Relaxed surfaces of Nb4C3N (Pm-3m)

Miller indices refer to the conventional cell with roughly a = 4.5 Å. A slab's termination, or an adsorbate's site, needn't be the most stable one. Unless it was free, the lattice is the bulk crystal's, which may come from another functional.

A (100) slab (9 C, 3 N and 12 Nb atoms), relaxed in r2SCAN with the first 8 atoms held:
24
Lattice="4.4637 0 0 0 4.4637 0 0 0 25.9394" pbc="T T F"
Nb 0 0 11.854
C 2.232 0 11.854
C 0 2.232 11.854
Nb 2.232 2.232 11.854
C 0 0 14.086
Nb 2.232 0 14.086
Nb 0 2.232 14.086
N 2.232 2.232 14.086
C 2.232 0 7.325
C 0 2.232 7.325
Nb 0 0 7.517
Nb 2.232 2.232 7.555
C 0 0 9.592
N 2.232 2.232 9.621
Nb 2.232 0 9.658
Nb 0 2.232 9.658
Nb 0 0 16.266
C 2.232 0 16.344
C 0 2.232 16.344
Nb 2.232 2.232 16.28
Nb 2.232 0 18.399
Nb 0 2.232 18.399
N 2.232 2.232 18.524
C 0 0 18.678
